Relaxed structures: P-6m2 ZrTe(10-11) on Pm-3m Cu3Au(110)

2 cells of ZrTe(10-11) on 2 of Cu3Au(110), with [1-210] along [001]; the film is strained by +3.8% and −1.6% in the plane and +0.1% along its normal. The learned potential PET-MAD placed the film on the substrate, for up to three pairs of terminations. DFT then relaxed up to 6 Å on each side of the interface, with the rest of the substrate held and the rest of the film rigid, and the same atoms of each slab alone.

The interface (10 Au, 30 Cu, 10 Te and 10 Zr atoms), relaxed in r2SCAN+rVV10:
60
Lattice="3.726 0 0 0 10.5386 0 0 0 38.4" pbc="T T F"
Au 0.001 2.634 7.192
Au 0.001 7.903 7.192
Cu 3.724 0 7.268
Cu 3.724 5.269 7.268
Cu 1.863 1.32 8.454
Cu 1.863 3.95 8.452
Cu 1.863 6.589 8.454
Cu 1.863 9.22 8.452
Au 0.002 -0.001 9.825
Cu 3.716 2.634 9.803
Au 0.002 5.269 9.825
Cu 3.716 7.904 9.803
Cu 1.863 1.324 11.104
Cu 1.863 3.948 11.107
Cu 1.863 6.593 11.104
Cu 1.863 9.217 11.107
Cu 0 0 12.42
Au 0 2.635 12.42
Cu 0 5.269 12.42
Au 0 7.904 12.42
Cu 1.863 1.317 13.737
Cu 1.863 3.952 13.737
Cu 1.863 6.587 13.737
Cu 1.863 9.221 13.737
Au 3.716 0.006 15.072
Cu 0.002 2.634 15.054
Au 0.01 5.275 15.072
Cu 3.724 7.903 15.054
Cu 1.852 3.942 16.336
Cu 1.874 9.211 16.336
Cu 1.841 1.325 16.366
Cu 1.884 6.594 16.366
Au 3.677 2.648 17.688
Au 0.048 7.917 17.687
Cu 0.079 0.023 17.756
Cu 3.646 5.292 17.756
Cu 1.732 4.048 18.856
Cu 1.993 9.317 18.856
Cu 1.943 1.239 18.951
Cu 1.783 6.509 18.951
Zr 3.263 5.069 20.735
Zr 0.462 10.338 20.736
Te 1.169 2.666 21.109
Te 2.555 7.936 21.109
Zr 2.933 2.03 23.246
Zr 0.791 7.299 23.246
Te 2.775 4.988 23.63
Te 0.949 10.257 23.63
Zr 0.93 4.238 25.747
Zr 2.793 9.507 25.747
Te 2.795 1.963 26.152
Te 0.932 7.233 26.152
Zr 0.931 1.222 28.332
Zr 2.794 6.491 28.332
Te 0.931 4.192 28.633
Te 2.794 9.461 28.633
Zr 2.793 3.161 30.563
Zr 0.93 8.43 30.563
Te 0.929 1.048 31.294
Te 2.792 6.317 31.294

The strained slab of P-6m2 ZrTe(10-11) alone (10 Te and 10 Zr atoms), relaxed in r2SCAN+rVV10:
20
Lattice="3.726 0 0 0 10.5386 0 0 0 24" pbc="T T F"
Te 0.933 3.15 6.751
Te 2.796 8.42 6.751
Zr 0.933 0.218 6.949
Zr 2.796 5.487 6.949
Zr 2.796 2.053 8.978
Zr 0.934 7.322 8.978
Te 2.796 5.003 9.646
Te 0.933 10.272 9.646
Zr 0.933 4.245 11.671
Zr 2.796 9.514 11.671
Te 2.798 1.97 12.076
Te 0.935 7.239 12.076
Zr 0.934 1.229 14.256
Zr 2.797 6.498 14.256
Te 0.934 4.199 14.557
Te 2.797 9.468 14.557
Zr 2.796 3.168 16.488
Zr 0.933 8.437 16.488
Te 0.933 1.055 17.218
Te 2.796 6.324 17.218

The interface (10 Au, 30 Cu, 10 Te and 10 Zr atoms), relaxed in r2SCAN+rVV10:
60
Lattice="3.726 0 0 0 10.5386 0 0 0 38.4" pbc="T T F"
Cu 1.862 1.419 7.145
Cu 1.863 3.848 7.146
Cu 1.862 6.688 7.145
Cu 1.863 9.117 7.146
Au 0 -0.001 8.178
Cu 3.725 2.635 8.232
Au 0 5.269 8.178
Cu 3.725 7.904 8.232
Cu 1.863 1.297 9.61
Cu 1.863 3.973 9.611
Cu 1.863 6.566 9.61
Cu 1.863 9.242 9.611
Cu 3.725 0 10.867
Au 0.001 2.634 10.889
Cu 3.725 5.269 10.867
Au 0.001 7.904 10.889
Cu 1.863 1.317 12.188
Cu 1.863 3.952 12.188
Cu 1.863 6.587 12.188
Cu 1.863 9.221 12.188
Au 0 0 13.505
Cu 0 2.635 13.505
Au 0 5.269 13.505
Cu 0 7.904 13.505
Cu 1.868 1.315 14.82
Cu 1.858 6.585 14.82
Cu 1.871 3.971 14.852
Cu 1.855 9.24 14.852
Au 0.003 2.631 16.126
Cu 3.71 5.267 16.149
Au 3.722 7.9 16.126
Cu 0.016 10.537 16.149
Cu 1.91 1.305 17.413
Cu 1.816 6.574 17.413
Cu 1.772 3.928 17.511
Cu 1.954 9.197 17.511
Cu 3.641 2.622 18.73
Cu 0.084 7.891 18.731
Au 3.525 5.253 18.782
Au 0.201 10.523 18.783
Zr 1.254 4.1 20.798
Zr 2.467 9.37 20.797
Te 2.971 1.765 21.148
Te 0.751 7.034 21.148
Zr 1.025 1.063 23.279
Zr 2.696 6.332 23.279
Te 0.92 4.03 23.681
Te 2.801 9.3 23.681
Zr 2.792 3.277 25.787
Zr 0.929 8.547 25.787
Te 0.93 1.003 26.192
Te 2.793 6.272 26.192
Zr 2.792 0.261 28.372
Zr 0.929 5.53 28.372
Te 2.793 3.231 28.673
Te 0.93 8.501 28.673
Zr 0.929 2.2 30.604
Zr 2.792 7.469 30.604
Te 2.791 0.087 31.334
Te 0.928 5.356 31.334
